Relaxed crystal structures

CoAlSi (P21/m), relaxed in r2SCAN:
{"group": "P2_1/m", "cell": {"a": 4.54, "b": 3.862, "c": 4.836, "beta": 108.68}, "sites": [["Co", "2e", 0.1217, 0.25, 0.3876], ["Al", "2e", 0.1496, 0.25, 0.8988], ["Si", "2e", 0.6208, 0.25, 0.399]]}

Hf2Mn3Al (P63/mmc), no spin, relaxed in r2SCAN:
{"group": "P6_3/mmc", "cell": {"a": 4.936, "c": 8.199}, "sites": [["Hf", "4f", "1/3", "2/3", 0.0678], ["Al", "2a", 0, 0, 0], ["Mn", "6h", 0.8234, 0.6468, 0.25]]}

Hf2Mn3Al (P63/mmc), relaxed in PBEsol:
{"group": "P6_3/mmc", "cell": {"a": 4.906, "c": 8.147}, "sites": [["Hf", "4f", "1/3", "2/3", 0.0675], ["Al", "2a", 0, 0, 0], ["Mn", "6h", 0.8241, 0.6482, 0.25]]}

MgFe3Al2 (P-3m1), relaxed in r2SCAN:
{"group": "P-3m1", "cell": {"a": 4.215, "c": 5.381}, "sites": [["Mg", "1a", 0, 0, 0], ["Fe", "1b", 0, 0, 0.5], ["Fe", "2d", "1/3", "2/3", 0.3095], ["Al", "2d", "1/3", "2/3", 0.7669]]}

MgFe3Al2 (P-3m1), no spin, relaxed in r2SCAN:
{"group": "P-3m1", "cell": {"a": 4.117, "c": 5.032}, "sites": [["Mg", "1a", 0, 0, 0], ["Fe", "1b", 0, 0, 0.5], ["Fe", "2d", "1/3", "2/3", 0.3381], ["Al", "2d", "1/3", "2/3", 0.8026]]}

Fe7Ga4Al4 (P-43m), relaxed in PBEsol:
{"group": "P-43m", "cell": {"a": 5.668}, "sites": [["Fe", "1b", 0.5, 0.5, 0.5], ["Fe", "3c", 0, 0.5, 0.5], ["Fe", "3d", 0.5, 0, 0], ["Al", "4e", 0.2451, 0.2451, 0.2451], ["Ga", "4e", 0.755, 0.755, 0.755]]}

Fe4Al4Ge (P4/m), relaxed in r2SCAN:
{"group": "P4/m", "cell": {"a": 6.672, "c": 2.704}, "sites": [["Fe", "4j", 0.4066, 0.2021, 0], ["Al", "4k", 0.0913, 0.2839, 0.5], ["Ge", "1d", 0.5, 0.5, 0.5]]}

Fe4Al4Si (P4/m), relaxed in r2SCAN:
{"group": "P4/m", "cell": {"a": 6.576, "c": 2.67}, "sites": [["Fe", "4j", 0.408, 0.2086, 0], ["Al", "4k", 0.0906, 0.2866, 0.5], ["Si", "1d", 0.5, 0.5, 0.5]]}

Fe7Al8 (P4/mmm), relaxed in r2SCAN:
{"group": "P4/mmm", "cell": {"a": 8.538, "c": 2.702}, "sites": [["Fe", "4j", 0.2486, 0.2486, 0], ["Fe", "2f", 0, 0.5, 0], ["Fe", "1c", 0.5, 0.5, 0], ["Al", "4m", 0.2421, 0, 0.5], ["Al", "4o", 0.2492, 0.5, 0.5]]}

Fe7Al8 (C2221), relaxed in r2SCAN:
{"group": "C222_1", "cell": {"a": 6.243, "b": 11.307, "c": 11.32}, "sites": [["Fe", "4b", 0, 0.2494, 0.25], ["Fe", "8c", 0.1608, 0.1654, 0.6646], ["Fe", "8c", 0.2215, 0.3842, 0.6137], ["Fe", "8c", 0.2224, 0.1112, 0.8848], ["Al", "4a", 0.5431, 0, 0], ["Al", "4a", 0.9564, 0, 0], ["Al", "4b", 0, 0.0258, 0.25], ["Al", "4b", 0, 0.4686, 0.25], ["Al", "8c", 0.0022, 0.2489, 0.4704], ["Al", "8c", 0.1576, 0.3246, 0.8275]]}

Fe7Al8 (C2/m), relaxed in r2SCAN:
{"group": "C2/m", "cell": {"a": 7.451, "b": 12.096, "c": 5.09, "beta": 122.81}, "sites": [["Fe", "2a", 0, 0, 0], ["Fe", "4g", 0, 0.349, 0], ["Fe", "8j", 0.1832, 0.3271, 0.5676], ["Al", "4i", 0.2063, 0, 0.578], ["Al", "4i", 0.3736, 0, 0.1971], ["Al", "8j", 0.0941, 0.1726, 0.8255]]}

Fe7Al8 (P4/mmm), relaxed in PBEsol:
{"group": "P4/mmm", "cell": {"a": 8.101, "c": 2.791}, "sites": [["Fe", "4j", 0.2506, 0.2506, 0], ["Fe", "2f", 0, 0.5, 0], ["Fe", "1c", 0.5, 0.5, 0], ["Al", "4m", 0.2492, 0, 0.5], ["Al", "4o", 0.2476, 0.5, 0.5]]}

Fe7Al8 (C2221), relaxed in PBEsol:
{"group": "C222_1", "cell": {"a": 6.13, "b": 11.164, "c": 11.214}, "sites": [["Fe", "4b", 0, 0.2469, 0.25], ["Fe", "8c", 0.16, 0.1642, 0.6619], ["Fe", "8c", 0.2178, 0.3837, 0.6152], ["Fe", "8c", 0.2217, 0.1123, 0.8838], ["Al", "4a", 0.5387, 0, 0], ["Al", "4a", 0.9611, 0, 0], ["Al", "4b", 0, 0.0249, 0.25], ["Al", "4b", 0, 0.4655, 0.25], ["Al", "8c", -0.0011, 0.2495, 0.4692], ["Al", "8c", 0.1571, 0.3226, 0.826]]}

Fe7Al8 (Cmmm), relaxed in r2SCAN:
{"group": "Cmmm", "cell": {"a": 8.546, "b": 17.031, "c": 2.702}, "sites": [["Fe", "8p", 0.2493, 0.1243, 0], ["Fe", "2b", 0.5, 0, 0], ["Fe", "4i", 0, 0.2452, 0], ["Al", "4h", 0.2431, 0, 0.5], ["Al", "4j", 0, 0.117, 0.5], ["Al", "4j", 0, 0.3731, 0.5], ["Al", "4f", 0.25, 0.25, 0.5]]}

Fe18Al20Ge (P2/m), relaxed in r2SCAN:
{"group": "P2/m", "cell": {"a": 6.731, "b": 8.082, "c": 9.554, "beta": 98.44}, "sites": [["Fe", "4o", 0.4367, 0.1704, 0.1412], ["Fe", "2n", 0.4386, 0.5, 0.1415], ["Fe", "4o", 0.8613, 0.1644, 0.2845], ["Fe", "2n", 0.8608, 0.5, 0.2832], ["Fe", "4o", 0.2772, 0.1626, 0.4197], ["Fe", "2n", 0.2816, 0.5, 0.4206], ["Al", "2m", 0.139, 0, 0.1926], ["Al", "4o", 0.1401, 0.3337, 0.2018], ["Al", "2m", 0.7226, 0, 0.0687], ["Al", "4o", 0.7303, 0.3333, 0.0675], ["Al", "2m", 0.5693, 0, 0.3576], ["Al", "4o", 0.5759, 0.3328, 0.3616], ["Al", "2k", 0, 0.3354, 0.5], ["Ge", "1c", 0, 0, 0.5]]}

Fe18Al20Si (P2/m), relaxed in r2SCAN:
{"group": "P2/m", "cell": {"a": 6.423, "b": 8.064, "c": 10.274, "beta": 105.76}, "sites": [["Fe", "4o", 0.4764, 0.167, 0.1537], ["Fe", "2n", 0.4746, 0.5, 0.1533], ["Fe", "4o", 0.8754, 0.165, 0.2746], ["Fe", "2n", 0.8728, 0.5, 0.2736], ["Fe", "4o", 0.2651, 0.1608, 0.4086], ["Fe", "2n", 0.2665, 0.5, 0.4088], ["Al", "2m", 0.1609, 0, 0.1838], ["Al", "4o", 0.1623, 0.3334, 0.189], ["Al", "2m", 0.7222, 0, 0.0513], ["Al", "4o", 0.7239, 0.3334, 0.0508], ["Al", "2m", 0.582, 0, 0.3679], ["Al", "4o", 0.5784, 0.3332, 0.3695], ["Al", "2k", 0, 0.332, 0.5], ["Si", "1c", 0, 0, 0.5]]}

Fe6RuAl8 (P4/mmm), relaxed in r2SCAN:
{"group": "P4/mmm", "cell": {"a": 8.474, "c": 2.782}, "sites": [["Fe", "4j", 0.2483, 0.2483, 0], ["Fe", "2f", 0, 0.5, 0], ["Ru", "1c", 0.5, 0.5, 0], ["Al", "4m", 0.2439, 0, 0.5], ["Al", "4o", 0.2512, 0.5, 0.5]]}

Fe7Al8 (P4/mmm), relaxed in r2SCAN:
{"group": "P4/mmm", "cell": {"a": 8.535, "c": 5.411}, "sites": [["Fe", "8r", 0.2488, 0.2488, 0.2499], ["Fe", "4i", 0, 0.5, 0.2589], ["Fe", "2h", 0.5, 0.5, 0.2397], ["Al", "4l", 0.2439, 0, 0], ["Al", "4m", 0.2397, 0, 0.5], ["Al", "4n", 0.246, 0.5, 0], ["Al", "4o", 0.2525, 0.5, 0.5]]}
